Relaxed point defects in Dy3TaO7 (C2221)

Each is one defect in a periodic cell, named by the atoms that it adds and removes. Nearby atoms may have rearranged, and its site needn't be the most stable one. Unless it was free, the lattice is the bulk crystal's, which may come from another functional.

Ta in place of one O atom (Dy18O41Ta7, charge +5), loosely relaxed in r2SCAN:
66
Lattice="3.7556 -5.2372 -7.4141 3.7556 5.2372 -7.4141 7.5111 0 7.4141" pbc="T T T"
Dy 7.752 -0.009 -11.077
O 7.564 -1.383 -9.285
O 11.253 -0.725 -9.312
Dy 5.745 2.808 -9.317
Dy 5.549 -2.38 -9.249
O 7.471 1.441 -9.233
O 6.039 -3.904 -7.68
O 9.787 1.297 -7.636
Ta 11.258 0.004 -7.47
O 4.992 1.506 -7.512
Ta 3.986 -0.047 -7.355
Dy 7.752 -0.047 -7.405
O 9.797 -1.333 -7.213
O 5.459 -1.223 -7.231
O 6.007 4.006 -7.23
O 3.857 -3.934 -5.554
Dy 5.818 -2.787 -5.577
Dy 9.279 -2.76 -5.568
O 7.593 -1.475 -5.575
O 7.604 1.386 -5.579
Dy 9.551 2.46 -5.564
Dy 5.652 2.564 -5.585
O 3.796 3.805 -5.552
O 11.28 0.516 -5.542
O 2.452 -1.44 -4.137
O 5.423 -1.26 -3.953
O 2.222 1.063 -4.002
O 6.035 4.005 -3.959
O 9.771 -1.327 -3.901
O 9.022 3.987 -3.943
O 12.722 -1.261 -3.77
Dy 7.755 -0.064 -3.77
Ta 7.497 -5.188 -3.724
Ta 3.999 -0.07 -3.745
O 5.045 1.464 -3.657
Ta 11.213 0.017 -3.629
O 6.028 -3.917 -3.477
O 9.741 1.303 -3.485
O 8.937 -3.879 -3.38
O 12.582 1.364 -3.41
O 3.699 -0.713 -1.924
O 7.503 1.457 -1.913
Dy 5.773 2.843 -1.92
Dy 9.237 2.815 -1.885
O 11.24 3.896 -1.867
O 11.284 -3.715 -1.816
Dy 5.493 -2.485 -1.841
O 7.487 -1.349 -1.835
Dy 9.478 -2.38 -1.725
O 11.13 -0.675 -1.736
O 5.181 1.329 -0.356
O 8.906 -3.909 -0.234
Dy 7.048 0.102 -0.25
Dy 0.218 -0.032 0.002
Ta 3.715 0.035 -0.043
O 9 3.943 0.106
O 5.214 -1.266 0.23
O 9.726 1.05 0.342
O 10 -1.448 0.494
O 7.734 -1.449 1.821
O 3.804 0.728 1.824
Dy 9.331 -3.183 1.884
Ta 9.242 -0.173 1.877
O 7.573 1.152 1.864
Dy 9.431 2.851 1.878
Dy 7.067 0.158 3.978

Ta in place of one O atom (Dy18O41Ta7, charge +7), loosely relaxed in r2SCAN:
66
Lattice="3.7556 -5.2372 -7.4141 3.7556 5.2372 -7.4141 7.5111 0 7.4141" pbc="T T T"
Dy 7.16 0.089 -11.123
O 7.624 -1.349 -9.391
Dy 5.68 2.997 -9.404
Dy 5.556 -2.402 -9.276
O 7.379 1.548 -9.252
O 11.282 -0.693 -9.223
Dy 7.947 0.086 -7.78
O 9.818 1.351 -7.766
O 6.061 -3.893 -7.654
Ta 11.282 0.064 -7.405
O 5.495 -0.64 -7.284
O 6.071 3.838 -7.317
O 9.76 -1.244 -7.182
O 7.318 1.082 -5.705
O 3.594 -3.84 -5.611
Dy 9.287 -2.762 -5.566
O 4.059 0.719 -5.648
O 11.186 0.782 -5.56
Dy 9.464 2.502 -5.56
Dy 5.667 -3.328 -5.503
Dy 5.475 2.783 -5.544
O 3.744 3.936 -5.508
O 7.255 -1.618 -5.364
Ta 5.947 -0.28 -5.404
O 4.804 -1.529 -4.389
O 9.747 -1.201 -3.955
O 12.713 -1.217 -3.957
O 2.071 -1.068 -3.973
O 6.378 3.632 -3.888
O 9.088 3.99 -3.902
Ta 3.572 0.04 -3.704
Ta 11.253 0.062 -3.735
O 5.622 0.789 -3.688
Ta 7.546 5.196 -3.655
O 5.936 -4.121 -3.459
O 8.949 -3.895 -3.52
O 12.696 1.392 -3.484
O 2.629 1.616 -3.524
O 9.824 1.393 -3.387
Dy 7.954 0.2 -3.256
O 3.805 -0.674 -1.964
O 11.302 -3.692 -1.921
Dy 9.494 -2.467 -1.918
Dy 5.5 -2.44 -1.944
O 11.253 4.023 -1.889
O 7.474 -1.348 -1.837
O 11.276 -0.725 -1.837
Dy 5.844 2.756 -1.824
Dy 9.319 2.961 -1.843
O 7.667 1.491 -1.562
O 10.51 1.729 -0.355
O 8.979 -3.852 -0.238
O 5.204 1.288 -0.229
Dy 11.028 -5.131 -0.08
Ta 11.059 0.021 -0.088
Ta 3.739 -0.007 -0.038
Dy 7.175 -0.072 0.086
O 5.188 -1.338 0.172
O 9.016 4.043 0.249
O 9.601 -1.031 0.277
Dy 9.161 -2.725 1.837
O 7.388 -1.462 1.842
O 3.713 0.488 1.845
O 7.501 1.436 1.835
Dy 9.472 2.592 1.834
Dy 7.288 0.032 3.658

Ta in place of one O atom (Dy18O41Ta7, charge -1), loosely relaxed in r2SCAN:
66
Lattice="3.7556 -5.2372 -7.4141 3.7556 5.2372 -7.4141 7.5111 0 7.4141" pbc="T T T"
Dy 7.485 0.061 -11.078
O 7.586 -1.392 -9.357
Dy 5.535 -2.434 -9.31
O 11.225 -0.717 -9.282
Dy 5.775 2.807 -9.347
O 7.486 1.434 -9.203
O 6.081 -3.93 -7.694
O 9.698 1.289 -7.585
O 5.005 1.509 -7.64
O 5.521 -1.249 -7.376
Dy 7.655 -0.074 -7.402
Ta 11.187 0.015 -7.437
O 9.692 -1.317 -7.231
O 6.066 3.981 -7.211
Ta 3.907 -0.009 -7.068
O 3.816 -3.884 -5.615
Dy 9.251 -2.806 -5.564
Dy 5.666 -2.547 -5.594
O 7.574 1.367 -5.562
Dy 5.535 2.423 -5.629
O 3.824 3.875 -5.574
O 7.557 -1.441 -5.506
O 11.245 0.604 -5.53
Dy 9.558 2.448 -5.483
O 2.388 -1.484 -4.09
Ta 3.903 -0.024 -4.092
O 9.977 -1.375 -3.986
O 6.126 3.915 -4.021
O 9.025 3.965 -3.875
Ta 7.466 -5.206 -3.764
O 5.448 -1.335 -3.785
O 12.893 -1.227 -3.818
Dy 7.28 0.004 -3.728
O 2.117 1.158 -3.736
O 5.305 1.331 -3.608
Ta 11.274 -0.014 -3.542
O 12.856 1.25 -3.5
O 6.001 -3.973 -3.431
O 8.963 -3.885 -3.429
O 9.981 1.391 -3.344
Dy 5.793 2.834 -1.974
O 3.774 -0.742 -1.907
O 7.524 1.467 -1.934
O 11.25 -3.756 -1.756
Dy 5.49 -2.452 -1.824
Dy 9.522 -2.345 -1.791
O 7.509 -1.336 -1.845
O 11.254 -0.741 -1.774
O 11.272 3.894 -1.809
Dy 9.289 2.739 -1.696
O 8.752 -3.857 -0.333
O 5.268 1.315 -0.322
Ta 3.794 -0.004 -0.138
Dy 7.256 0.09 -0.136
Dy 0.386 0 0.01
O 9.549 1.165 0.06
O 8.905 3.967 0.229
O 9.84 -1.439 0.342
O 5.271 -1.277 0.267
Dy 9.248 -3.095 1.803
O 3.831 0.689 1.817
O 7.604 -1.508 1.897
Ta 9.318 -0.092 1.88
O 7.495 1.304 1.888
Dy 9.526 2.75 1.893
Dy 7.149 0.09 3.894

Ta in place of one O atom (Dy18O41Ta7, charge -3), loosely relaxed in r2SCAN:
66
Lattice="3.7556 -5.2372 -7.4141 3.7556 5.2372 -7.4141 7.5111 0 7.4141" pbc="T T T"
Ta 11.233 0.019 -11.089
Dy 7.414 0.054 -11.077
O 7.61 -1.4 -9.356
Dy 5.77 2.792 -9.368
Dy 5.527 -2.44 -9.301
O 11.229 -0.729 -9.228
O 7.48 1.419 -9.198
O 6.089 -3.911 -7.663
O 4.973 1.522 -7.662
O 9.712 1.224 -7.572
O 5.498 -1.253 -7.394
Dy 7.73 -0.073 -7.429
O 9.685 -1.35 -7.276
Ta 11.266 -0.102 -7.232
O 6.013 3.989 -7.211
Ta 3.91 -0.024 -7.104
O 3.795 -3.89 -5.615
Dy 5.647 -2.555 -5.615
O 7.538 -1.469 -5.594
O 7.567 1.344 -5.565
Dy 5.504 2.399 -5.624
Dy 9.298 -2.734 -5.532
O 11.172 0.943 -5.523
Dy 9.53 2.478 -5.485
O 3.793 3.846 -5.515
O 2.36 -1.433 -4.06
Ta 3.949 -0.046 -4.098
O 6.222 3.862 -4.041
O 9.579 -1.232 -3.854
O 5.503 -1.346 -3.777
Ta 11.253 -0.141 -3.772
O 2.175 1.214 -3.795
O 9.066 3.959 -3.825
O 12.967 -1.225 -3.75
Dy 7.447 -0.077 -3.726
O 5.284 1.344 -3.61
O 12.853 1.231 -3.539
O 5.999 -3.998 -3.42
O 8.993 -3.889 -3.423
O 9.972 1.352 -3.394
Dy 5.815 2.813 -1.985
O 3.779 -0.754 -1.883
O 11.25 -0.835 -1.89
O 7.536 1.426 -1.933
O 11.322 3.864 -1.883
O 11.263 -3.792 -1.767
Dy 5.503 -2.485 -1.779
O 7.482 -1.376 -1.774
Dy 9.343 2.677 -1.778
Dy 9.51 -2.369 -1.745
O 5.264 1.298 -0.316
O 8.802 -3.877 -0.236
Ta 3.756 0.003 -0.099
Dy 7.239 0.07 -0.105
Dy 0.208 -0.079 0.015
O 9.245 4.086 0.034
O 9.537 1.216 0.091
O 9.788 -1.374 0.31
O 5.255 -1.293 0.266
Dy 9.243 -3.008 1.819
Dy 9.337 2.883 1.838
O 7.589 -1.392 1.888
Ta 9.349 -0.019 1.886
O 3.872 0.638 1.853
O 7.505 1.342 1.908
Dy 7.159 0.065 3.872

Ta in place of one O atom (Dy18O41Ta7, charge +2, atomic moments summing to 0.7 μB), loosely relaxed in r2SCAN:
66
Lattice="3.7556 -5.2372 -7.4141 3.7556 5.2372 -7.4141 7.5111 0 7.4141" pbc="T T T"
Dy 7.633 -0.042 -11.078
O 7.589 -1.404 -9.27
O 11.239 -0.734 -9.303
Dy 5.768 2.826 -9.348
Dy 5.523 -2.33 -9.22
O 7.468 1.418 -9.232
O 6.04 -3.918 -7.694
O 9.746 1.296 -7.616
O 4.966 1.538 -7.64
Ta 11.237 0.034 -7.458
Dy 7.708 -0.059 -7.396
O 5.542 -1.242 -7.276
O 9.777 -1.325 -7.205
O 6.002 3.998 -7.225
Ta 4.028 -0.004 -7.015
O 3.856 -3.932 -5.578
Dy 9.257 -2.784 -5.571
Dy 5.813 -2.745 -5.571
O 7.582 1.409 -5.594
Dy 5.561 2.467 -5.622
O 3.761 3.788 -5.582
O 7.616 -1.429 -5.469
O 11.302 0.534 -5.545
Dy 9.55 2.417 -5.529
O 2.447 -1.411 -4.178
Ta 4.039 -0.028 -4.145
O 10.196 -1.547 -4.002
O 2.205 1.097 -4.019
O 5.991 3.985 -3.97
O 5.447 -1.345 -3.869
O 9.013 3.947 -3.898
Ta 7.442 -5.211 -3.76
O 12.978 -1.13 -3.73
Dy 7.37 0.057 -3.742
O 5.327 1.338 -3.586
O 6.015 -3.942 -3.452
Ta 11.261 0.001 -3.524
O 12.643 1.4 -3.473
O 8.895 -3.881 -3.373
O 9.74 1.217 -3.447
Dy 5.459 -2.462 -1.855
O 7.492 -1.317 -1.859
O 3.758 -0.737 -1.928
Dy 5.783 2.842 -1.925
O 11.246 3.906 -1.877
O 11.263 -3.723 -1.785
Dy 9.518 -2.31 -1.759
O 7.523 1.477 -1.84
Dy 9.271 2.772 -1.819
O 11.235 -0.691 -1.731
O 8.82 -3.831 -0.297
O 5.196 1.327 -0.325
Ta 3.712 -0.006 -0.165
Dy 7.034 0.08 -0.22
Dy 0.267 -0.054 0.015
O 9.019 3.995 0.113
O 5.226 -1.277 0.255
O 9.648 1.087 0.331
O 9.954 -1.401 0.456
Dy 9.32 -3.146 1.839
O 7.67 -1.476 1.817
O 3.786 0.707 1.821
Ta 9.169 -0.138 1.865
O 7.491 1.166 1.88
Dy 9.359 2.876 1.915
Dy 7.01 0.173 3.996

Ta in place of one O atom (Dy18O41Ta7, charge +4, atomic moments summing to 0.7 μB), loosely relaxed in r2SCAN:
66
Lattice="3.7556 -5.2372 -7.4141 3.7556 5.2372 -7.4141 7.5111 0 7.4141" pbc="T T T"
Dy 7.751 -0.013 -11.085
O 7.57 -1.365 -9.283
O 11.244 -0.715 -9.309
Dy 5.759 2.831 -9.341
Dy 5.544 -2.353 -9.238
O 7.47 1.447 -9.23
O 6.039 -3.917 -7.686
O 9.781 1.302 -7.631
O 4.904 1.563 -7.594
Ta 11.249 0.007 -7.452
Dy 7.744 -0.053 -7.403
O 9.782 -1.327 -7.208
O 5.482 -1.24 -7.243
Ta 3.997 -0.023 -7.212
O 6.028 3.991 -7.233
O 3.862 -3.932 -5.559
Dy 5.833 -2.788 -5.582
Dy 9.281 -2.772 -5.564
O 7.601 -1.475 -5.566
O 7.596 1.381 -5.57
Dy 9.554 2.447 -5.556
Dy 5.626 2.515 -5.598
O 3.795 3.804 -5.568
O 11.276 0.513 -5.53
O 2.46 -1.444 -4.149
O 2.19 1.049 -4.005
O 6.038 3.991 -3.979
O 5.455 -1.279 -3.925
O 9.787 -1.331 -3.885
Ta 4.019 -0.052 -3.885
O 9.022 3.978 -3.928
O 12.758 -1.247 -3.786
Dy 7.761 -0.083 -3.765
Ta 7.492 -5.195 -3.741
Ta 11.233 0.01 -3.565
O 4.976 1.518 -3.597
O 6.017 -3.933 -3.476
O 9.755 1.297 -3.467
O 8.928 -3.876 -3.374
O 12.597 1.372 -3.42
Dy 5.488 -2.468 -1.852
O 3.753 -0.697 -1.949
O 7.496 1.457 -1.927
Dy 9.241 2.807 -1.87
Dy 5.773 2.852 -1.919
O 11.237 3.911 -1.867
O 11.288 -3.714 -1.81
O 7.503 -1.35 -1.826
Dy 9.506 -2.36 -1.704
O 11.21 -0.689 -1.715
Dy 7.05 0.109 -0.252
O 5.192 1.339 -0.34
O 8.908 -3.918 -0.241
Ta 3.727 0.02 -0.103
Dy 0.252 -0.029 0.002
O 8.97 3.924 0.113
O 5.227 -1.265 0.234
O 9.67 1.036 0.322
O 9.99 -1.454 0.489
O 7.706 -1.472 1.824
O 3.808 0.72 1.815
Dy 9.326 -3.184 1.876
Ta 9.204 -0.177 1.875
O 7.53 1.158 1.867
Dy 9.432 2.835 1.878
Dy 7.054 0.166 3.984

Ta in place of one O atom (Dy18O41Ta7, charge +6, atomic moments summing to 0.6 μB), loosely relaxed in r2SCAN:
66
Lattice="3.7556 -5.2372 -7.4141 3.7556 5.2372 -7.4141 7.5111 0 7.4141" pbc="T T T"
Dy 7.746 -0.01 -11.073
O 7.563 -1.38 -9.277
O 11.245 -0.725 -9.317
Dy 5.74 2.788 -9.303
Dy 5.562 -2.382 -9.243
O 7.47 1.439 -9.231
O 6.037 -3.912 -7.676
O 9.784 1.293 -7.631
Ta 11.26 0 -7.485
O 4.996 1.499 -7.526
Ta 3.977 -0.051 -7.44
Dy 7.754 -0.046 -7.402
O 9.804 -1.333 -7.208
O 5.436 -1.223 -7.223
O 6.015 3.996 -7.231
O 3.86 -3.945 -5.557
Dy 5.809 -2.784 -5.573
Dy 9.272 -2.744 -5.565
O 7.587 -1.472 -5.57
O 11.289 0.52 -5.558
O 7.598 1.385 -5.574
Dy 9.536 2.454 -5.566
Dy 5.651 2.56 -5.579
O 3.799 3.798 -5.56
O 2.488 -1.426 -4.17
O 2.27 1.059 -4.055
O 5.392 -1.251 -3.966
O 6.031 4.004 -3.963
O 9.014 3.995 -3.951
O 9.773 -1.323 -3.899
O 12.721 -1.264 -3.769
Dy 7.752 -0.06 -3.768
Ta 7.482 -5.187 -3.715
Ta 11.217 0.024 -3.678
Ta 3.983 -0.077 -3.646
O 5.031 1.46 -3.642
O 6.017 -3.916 -3.478
O 9.747 1.303 -3.489
O 8.925 -3.875 -3.367
O 12.588 1.368 -3.423
O 3.725 -0.722 -1.889
O 7.507 1.462 -1.91
Dy 5.769 2.846 -1.917
Dy 9.232 2.83 -1.915
O 11.244 3.899 -1.879
O 11.287 -3.706 -1.823
Dy 5.5 -2.504 -1.829
O 7.484 -1.347 -1.835
O 11.147 -0.673 -1.762
Dy 9.468 -2.388 -1.742
O 5.165 1.329 -0.364
Dy 7.018 0.108 -0.271
O 8.907 -3.9 -0.235
Dy 0.232 -0.034 -0.005
Ta 3.714 0.04 0.017
O 8.998 3.942 0.089
O 5.215 -1.262 0.246
O 9.784 1.047 0.407
O 10.044 -1.429 0.536
O 7.736 -1.452 1.82
O 3.805 0.753 1.839
Dy 9.35 -3.204 1.875
Ta 9.194 -0.188 1.88
O 7.581 1.123 1.861
Dy 9.431 2.87 1.871
Dy 7.04 0.166 3.993

Ta in place of one O atom (Dy18O41Ta7, charge -4, atomic moments summing to 0.8 μB), loosely relaxed in r2SCAN:
66
Lattice="3.7556 -5.2372 -7.4141 3.7556 5.2372 -7.4141 7.5111 0 7.4141" pbc="T T T"
Ta 11.253 0.017 -11.086
Dy 7.391 0.056 -11.082
O 7.61 -1.397 -9.358
Dy 5.77 2.805 -9.361
Dy 5.527 -2.459 -9.327
O 11.243 -0.737 -9.218
O 7.474 1.414 -9.188
O 6.095 -3.91 -7.655
O 4.947 1.541 -7.658
O 9.71 1.22 -7.566
O 5.488 -1.261 -7.413
Dy 7.728 -0.081 -7.427
Dy 3.962 5.149 -7.383
O 9.681 -1.345 -7.278
Ta 11.278 -0.101 -7.22
O 6.02 3.99 -7.209
Ta 3.915 -0.018 -7.082
O 3.79 -3.886 -5.61
Dy 5.626 -2.535 -5.632
O 7.529 -1.484 -5.6
O 7.579 1.338 -5.563
Dy 5.516 2.381 -5.62
Dy 9.321 -2.725 -5.527
O 11.203 0.955 -5.524
Dy 9.542 2.479 -5.48
O 3.813 3.838 -5.504
Ta 3.936 -0.039 -4.125
O 2.302 -1.409 -3.984
O 6.247 3.854 -4.039
O 9.558 -1.21 -3.855
O 5.472 -1.36 -3.78
O 12.976 -1.214 -3.77
Ta 11.26 -0.14 -3.779
O 9.078 3.957 -3.817
Dy 7.415 -0.089 -3.739
O 2.166 1.222 -3.726
O 5.258 1.359 -3.596
O 12.858 1.238 -3.537
O 6.013 -4.006 -3.41
O 9.008 -3.89 -3.428
O 9.994 1.365 -3.393
O 7.528 1.423 -1.965
Dy 5.818 2.819 -1.988
O 11.263 -0.851 -1.916
O 3.793 -0.754 -1.875
O 11.313 3.86 -1.854
Dy 5.496 -2.489 -1.777
Dy 9.511 -2.362 -1.752
O 7.465 -1.388 -1.802
Dy 9.346 2.671 -1.766
O 11.256 -3.795 -1.745
O 5.273 1.3 -0.318
O 8.79 -3.865 -0.24
Ta 3.768 0.004 -0.098
Dy 7.265 0.065 -0.122
O 9.523 1.219 0.029
O 9.253 4.096 0.059
O 9.752 -1.356 0.247
O 5.256 -1.304 0.262
Dy 9.257 -2.945 1.821
Dy 9.371 2.815 1.847
O 7.562 -1.39 1.88
Ta 9.326 -0.011 1.871
O 3.894 0.616 1.855
O 7.48 1.322 1.9
Dy 7.202 0.055 3.878

Ta in place of one Dy atom (Dy17O42Ta7, charge +2), loosely relaxed in r2SCAN:
66
Lattice="3.7556 -5.2372 -7.4141 3.7556 5.2372 -7.4141 7.5111 0 7.4141" pbc="T T T"
Dy 7.254 -0.124 -11.234
Ta 11.231 0.019 -11.073
O 7.487 -1.281 -9.252
O 11.259 -0.79 -9.264
O 7.702 1.702 -9.336
Dy 5.743 2.806 -9.348
Dy 5.479 -2.401 -9.213
O 9.806 1.417 -7.802
O 6.004 -3.972 -7.667
O 5.238 1.244 -7.747
Ta 3.768 -0.009 -7.427
Dy 7.736 0.009 -7.389
Ta 11.312 -0.01 -7.426
O 9.684 -1.192 -7.207
O 5.988 3.94 -7.234
O 4.996 -1.445 -7.056
O 3.782 -3.917 -5.556
Dy 9.247 -2.756 -5.599
O 7.448 -1.434 -5.611
O 3.79 0.69 -5.558
O 11.207 0.735 -5.594
O 7.547 1.369 -5.553
Dy 5.521 2.438 -5.615
O 3.73 3.747 -5.609
Dy 5.733 -2.795 -5.462
Dy 9.534 2.461 -5.525
O 2.46 -1.357 -4.04
O 9.77 -1.259 -3.969
O 5.993 4.029 -3.987
O 12.76 -1.321 -3.938
O 8.983 3.961 -3.927
O 5.352 -1.41 -3.68
Ta 3.755 0.014 -3.693
Dy 7.303 -0.015 -3.707
Ta 11.238 0.016 -3.719
O 9.048 -3.947 -3.546
O 12.834 1.249 -3.522
O 5.352 1.251 -3.55
O 9.963 1.407 -3.397
O 2.477 1.347 -3.331
O 6.317 -3.749 -3.125
O 11.26 -3.76 -1.887
Dy 9.51 -2.459 -1.9
O 11.275 -0.71 -1.87
O 7.512 1.4 -1.859
Dy 5.748 2.789 -1.901
O 11.266 3.885 -1.866
Ta 5.496 -2.392 -1.759
O 7.308 -1.485 -1.784
O 3.831 -0.769 -1.846
Dy 9.251 2.777 -1.796
O 8.954 -3.951 -0.3
O 5.123 1.34 -0.266
O 9.752 1.287 -0.18
Dy 0.222 0.013 -0.037
Ta 3.731 0.03 -0.001
Dy 7.714 -0.007 0.029
O 5.176 -1.436 0.094
O 9.676 -1.274 0.144
O 8.829 3.862 0.324
Dy 9.28 -2.794 1.787
O 7.483 1.36 1.848
O 7.511 -1.445 1.873
O 3.683 0.685 1.872
Dy 9.506 2.393 1.892
Dy 7.205 0.002 3.696

Ta in place of one Dy atom (Dy17O42Ta7, charge +1, atomic moments summing to 0.7 μB), relaxed in r2SCAN:
66
Lattice="3.7556 -5.2372 -7.4141 3.7556 5.2372 -7.4141 7.5111 0 7.4141" pbc="T T T"
Dy 7.258 -0.13 -11.22
O 11.274 -0.765 -9.283
O 7.709 1.61 -9.328
Dy 5.75 2.771 -9.335
Dy 5.466 -2.412 -9.2
O 7.487 -1.32 -9.246
O 9.799 1.394 -7.799
O 5.215 1.249 -7.718
O 5.956 -3.928 -7.601
Ta 3.739 -0.004 -7.376
Dy 7.772 0.024 -7.413
Ta 11.321 -0.004 -7.443
O 6.008 3.962 -7.26
O 9.693 -1.204 -7.218
O 4.958 -1.447 -7.044
Dy 9.24 -2.767 -5.592
O 7.45 -1.426 -5.625
O 11.204 0.728 -5.592
O 7.552 1.378 -5.564
Dy 5.524 2.451 -5.633
Dy 9.542 2.481 -5.551
O 3.733 3.745 -5.605
O 3.769 -3.919 -5.53
Dy 5.732 -2.792 -5.464
O 3.772 0.68 -5.513
O 2.442 -1.346 -3.982
O 9.756 -1.244 -3.958
O 6.006 4.019 -3.988
O 12.757 -1.311 -3.937
O 8.995 3.972 -3.945
Ta 7.493 -5.208 -3.728
O 5.367 -1.395 -3.688
Dy 7.287 -0.035 -3.733
Ta 11.236 0.017 -3.711
Ta 3.718 0.067 -3.571
O 9.065 -3.939 -3.534
O 12.841 1.242 -3.519
O 5.325 1.268 -3.542
O 2.278 1.318 -3.415
O 9.995 1.436 -3.399
O 6.31 -3.757 -3.17
Dy 9.499 -2.436 -1.884
O 3.88 -0.983 -1.853
O 11.272 -0.698 -1.854
O 7.525 1.398 -1.902
Dy 5.767 2.79 -1.893
O 11.278 3.885 -1.854
O 11.239 -3.756 -1.84
Ta 5.493 -2.412 -1.79
O 7.318 -1.511 -1.819
Dy 9.258 2.79 -1.804
O 8.94 -3.925 -0.282
O 5.274 1.297 -0.218
O 9.738 1.301 -0.177
Ta 3.751 0.083 -0.141
O 5.278 -1.421 0.042
Dy 0.244 0.014 -0.017
Dy 7.608 -0.005 0.024
O 9.647 -1.257 0.154
O 8.836 3.87 0.314
Dy 9.285 -2.767 1.818
O 3.7 0.717 1.837
O 7.474 1.367 1.849
O 7.518 -1.43 1.89
Dy 9.497 2.379 1.889
Dy 7.267 0.029 3.716
